Relaxed surfaces of ScBiO4 (P2/c)

Miller indices refer to the conventional cell with roughly a = 4.8 Å, b = 5.8 Å, c = 5.3 Å, beta = 90.8°. A slab's termination, or an adsorbate's site, needn't be the most stable one. Unless it was free, the lattice is the bulk crystal's, which may come from another functional.

A (110) slab (6 Bi, 24 O and 6 Sc atoms), relaxed in r2SCAN with the first 14 atoms held:
36
Lattice="5.3234 0 0 0.1112 7.597 0 0 0 26.1479" pbc="T T F"
O 2.209 0.896 11.208
O 0.423 4.69 11.195
Bi 3.993 3.656 11.792
Sc 4.048 7.503 11.833
O 4.87 1.814 11.983
O 3.085 5.626 11.986
O 2.239 3.24 12.911
O 0.453 7.052 12.914
Sc 1.275 1.363 13.064
Bi 1.331 5.21 13.105
O 3.003 0.373 13.689
O 4.9 4.177 13.702
O 0.312 1.526 14.94
O 2.209 5.33 14.953
O 0.208 0.994 7.594
Bi 4.203 6.895 7.872
O 5.241 4.641 8.024
O 3.011 1.3 8.182
Sc 4.463 2.796 8.328
O 2.27 6.406 8.954
Bi 1.378 0.753 9.327
Sc 1.362 4.61 9.427
O 0.64 2.668 9.565
O 3.237 3.615 9.865
O 4.993 7.251 9.871
Bi 3.879 0.504 15.579
O 2.937 2.433 15.637
Sc 3.926 4.238 15.558
O 4.757 6.188 15.794
O 0.254 3.94 16.645
Sc 1.226 5.774 16.644
O 2.156 0.019 16.737
Bi 1.192 2.053 16.875
O 4.87 0.915 17.448
O 2.698 4.483 17.487
O 2.445 3.351 18.222

A (11-1) slab (16 Bi, 64 O and 16 Sc atoms), relaxed in r2SCAN:
96
Lattice="7.1555 0 0 0.5997 13.7086 0 0 0 27.8121" pbc="T T F"
O 0.675 2.486 7.923
O 4.361 9.554 7.924
O 3.372 8.679 8.162
O 6.813 1.682 8.257
O 1.705 12.883 8.483
O 5.284 6.569 8.571
Bi 1.645 10.608 8.718
Bi 4.961 3.413 8.879
O 1.227 6.215 8.936
O 5.022 12.88 8.88
Sc 6.982 13.393 9.146
O 3.23 4.66 9.152
Sc 3.316 6.723 9.152
Bi 2.722 0.48 9.255
O 6.98 11.345 9.398
Sc 1.304 4.077 9.592
Sc 5.052 10.862 9.614
Bi 6.792 7.322 9.677
O 6.454 4.302 10.004
O 3.084 10.994 10.119
O 4.428 1.957 10.3
O 1.431 2.161 10.324
O 1.016 8.746 10.284
O 5.313 8.861 10.295
O 6.627 0.044 11.106
O 3.421 6.918 11.136
O 2.98 13.579 11.301
O 1.376 4.681 11.557
O 6.299 6.702 11.58
O 5.19 11.443 11.62
Bi 0.993 1.347 12.145
O 4.445 4.209 12.131
Sc 6.482 4.661 12.065
Sc 3.161 11.634 12.082
Bi 4.835 8.255 12.24
O 1.149 11.065 12.171
Sc 4.514 2.085 12.406
O 6.544 2.608 12.503
Sc 1.226 9.001 12.527
O 3.241 9.497 12.533
Bi 2.932 5.484 12.623
Bi 6.765 12.326 12.595
O 2.569 2.21 13.145
O 4.741 0.114 13.234
O 6.415 9.109 13.192
O 1.521 7.011 13.269
O 4.335 6.767 13.647
O 1.092 13.592 13.585
O 6.708 4.984 14.125
O 3.396 11.867 14.187
O 2.367 4.739 14.504
O 6.302 11.637 14.538
O 4.629 2.642 14.58
O 1.319 9.541 14.627
Bi 0.956 6.267 15.149
O 0.647 2.254 15.24
Sc 2.662 2.749 15.245
Bi 4.879 13.134 15.177
O 4.5 9.143 15.27
Sc 6.53 9.666 15.366
Bi 6.208 3.496 15.532
O 2.739 0.685 15.601
O 6.599 7.542 15.641
Bi 2.895 10.404 15.627
Sc 0.727 0.117 15.69
Sc 4.561 7.09 15.707
O 5.853 0.308 16.152
O 4.745 5.049 16.193
O 2.512 7.07 16.216
O 1.507 11.88 16.471
O 0.467 4.833 16.636
O 4.417 11.707 16.666
O 2.457 9.59 17.448
O 5.73 2.89 17.477
O 2.872 3.005 17.488
O 6.616 9.794 17.473
O 0.804 0.756 17.654
O 4.59 7.449 17.768
Bi 4.252 4.428 18.095
Sc 5.992 0.888 18.158
Sc 2.584 7.674 18.18
O 4.063 0.406 18.374
Bi 1.166 11.271 18.517
Sc 0.572 5.027 18.621
O 0.658 7.091 18.62
Sc 4.661 12.066 18.626
O 2.661 5.536 18.836
Bi 6.082 8.338 18.893
O 6.621 12.579 18.892
Bi 2.243 1.143 19.054
O 5.759 5.182 19.201
O 2.783 12.577 19.289
O 4.23 10.069 19.516
O 0.516 3.071 19.61
O 6.683 2.197 19.848
O 3.213 9.265 19.849

A (110) slab (6 Bi, 24 O and 6 Sc atoms), relaxed in r2SCAN:
36
Lattice="5.3234 0 0 0.1112 7.597 0 0 0 24.8968" pbc="T T F"
O 0.282 0.257 7.465
O 2.379 3.969 7.557
O 3.03 1.118 8.113
O 4.966 4.951 8.091
Sc 3.918 3.083 8.159
Bi 4.146 6.802 8.252
O 2.314 6.378 9.117
O 0.409 2.591 9.172
Sc 1.421 4.43 9.169
Bi 1.304 0.782 9.306
O 3.124 3.501 9.991
O 5.026 7.302 10.05
O 2.214 0.859 11.148
O 0.422 4.674 11.167
Bi 4.011 3.667 11.835
Sc 4.043 7.508 11.913
O 4.862 1.805 11.982
O 3.088 5.637 11.99
O 2.235 3.23 12.906
O 0.461 7.061 12.914
Sc 1.281 1.358 12.984
Bi 1.312 5.199 13.062
O 2.998 0.41 13.749
O 4.901 4.192 13.729
O 0.298 1.565 14.847
O 2.2 5.365 14.906
Bi 3.908 0.488 15.591
Sc 3.903 4.436 15.728
O 4.914 6.276 15.725
O 3.009 2.488 15.78
Bi 1.178 2.064 16.645
Sc 1.406 5.784 16.738
O 2.183 0.152 16.784
O 0.357 3.916 16.806
O 2.944 4.898 17.339
O 4.931 1.013 17.431

A (101) slab (6 Bi, 24 O and 6 Sc atoms), relaxed in r2SCAN:
36
Lattice="5.8034 0 0 0 7.3191 0 0 0 27.7876" pbc="T T F"
O 5.263 2.951 8.98
Bi 4.734 0.969 9.213
O 2.394 4.082 9.414
O 2.536 5.494 9.596
O 5.492 6.14 9.62
Sc 4.467 4.43 9.872
O 0.709 1.041 10.561
O 3.474 1.248 10.893
Sc 1.916 2.71 11.107
Bi 1.098 6.334 11.152
O 0.455 4.231 11.453
O 3.513 4.04 11.656
O 5.202 6.467 12.553
O 2.319 6.528 12.827
Sc 3.804 0.709 12.878
O 2.176 2.057 13.042
Bi 4.832 4.445 13.126
O 5.103 2.304 13.394
O 0.701 4.429 14.393
Bi 0.971 2.288 14.661
O 3.627 4.675 14.746
Sc 1.999 6.024 14.909
O 3.485 0.205 14.961
O 0.602 0.266 15.235
O 2.291 2.693 16.132
O 5.348 2.502 16.335
Bi 4.705 0.399 16.636
Sc 3.887 4.023 16.681
O 2.33 5.485 16.895
O 5.094 5.692 17.227
Sc 1.337 2.303 17.915
O 0.311 0.593 18.167
O 3.267 1.239 18.192
O 3.41 2.651 18.374
Bi 1.069 5.764 18.575
O 0.541 3.782 18.808

A (100) slab (6 Bi, 24 O and 6 Sc atoms), relaxed in r2SCAN:
36
Lattice="5.3234 0 0 0 5.8034 0 0 0 29.6076" pbc="T T F"
Bi 4.221 4.679 7.412
O 2.255 4.128 8.171
O 4.335 0.576 8.425
O 2.332 2.706 8.542
O 4.942 3.512 8.894
Sc 3.964 1.933 9.794
Sc 1.275 3.817 10.027
O 0.388 2.213 10.953
O 2.907 0.548 11.139
O 3.017 3.435 11.077
O 0.298 5.185 11.241
Bi 3.868 4.783 12.343
Bi 1.228 0.997 12.36
O 4.762 0.63 13.447
O 2.122 5.187 13.484
O 2.09 2.292 13.693
O 4.765 3.512 13.685
Sc 3.831 1.959 14.795
Sc 1.159 3.844 14.813
O 0.224 2.291 15.923
O 2.9 3.511 15.915
O 2.867 0.616 16.124
O 0.228 5.174 16.161
Bi 3.762 4.807 17.248
Bi 1.122 1.021 17.265
O 4.692 0.619 18.367
O 1.973 2.369 18.53
O 2.083 5.255 18.469
O 4.601 3.59 18.655
Sc 3.715 1.987 19.581
Sc 1.026 3.87 19.813
O 0.048 2.291 20.714
O 2.658 3.097 21.066
O 0.654 5.227 21.183
O 2.735 1.676 21.436
Bi 0.768 1.124 22.196
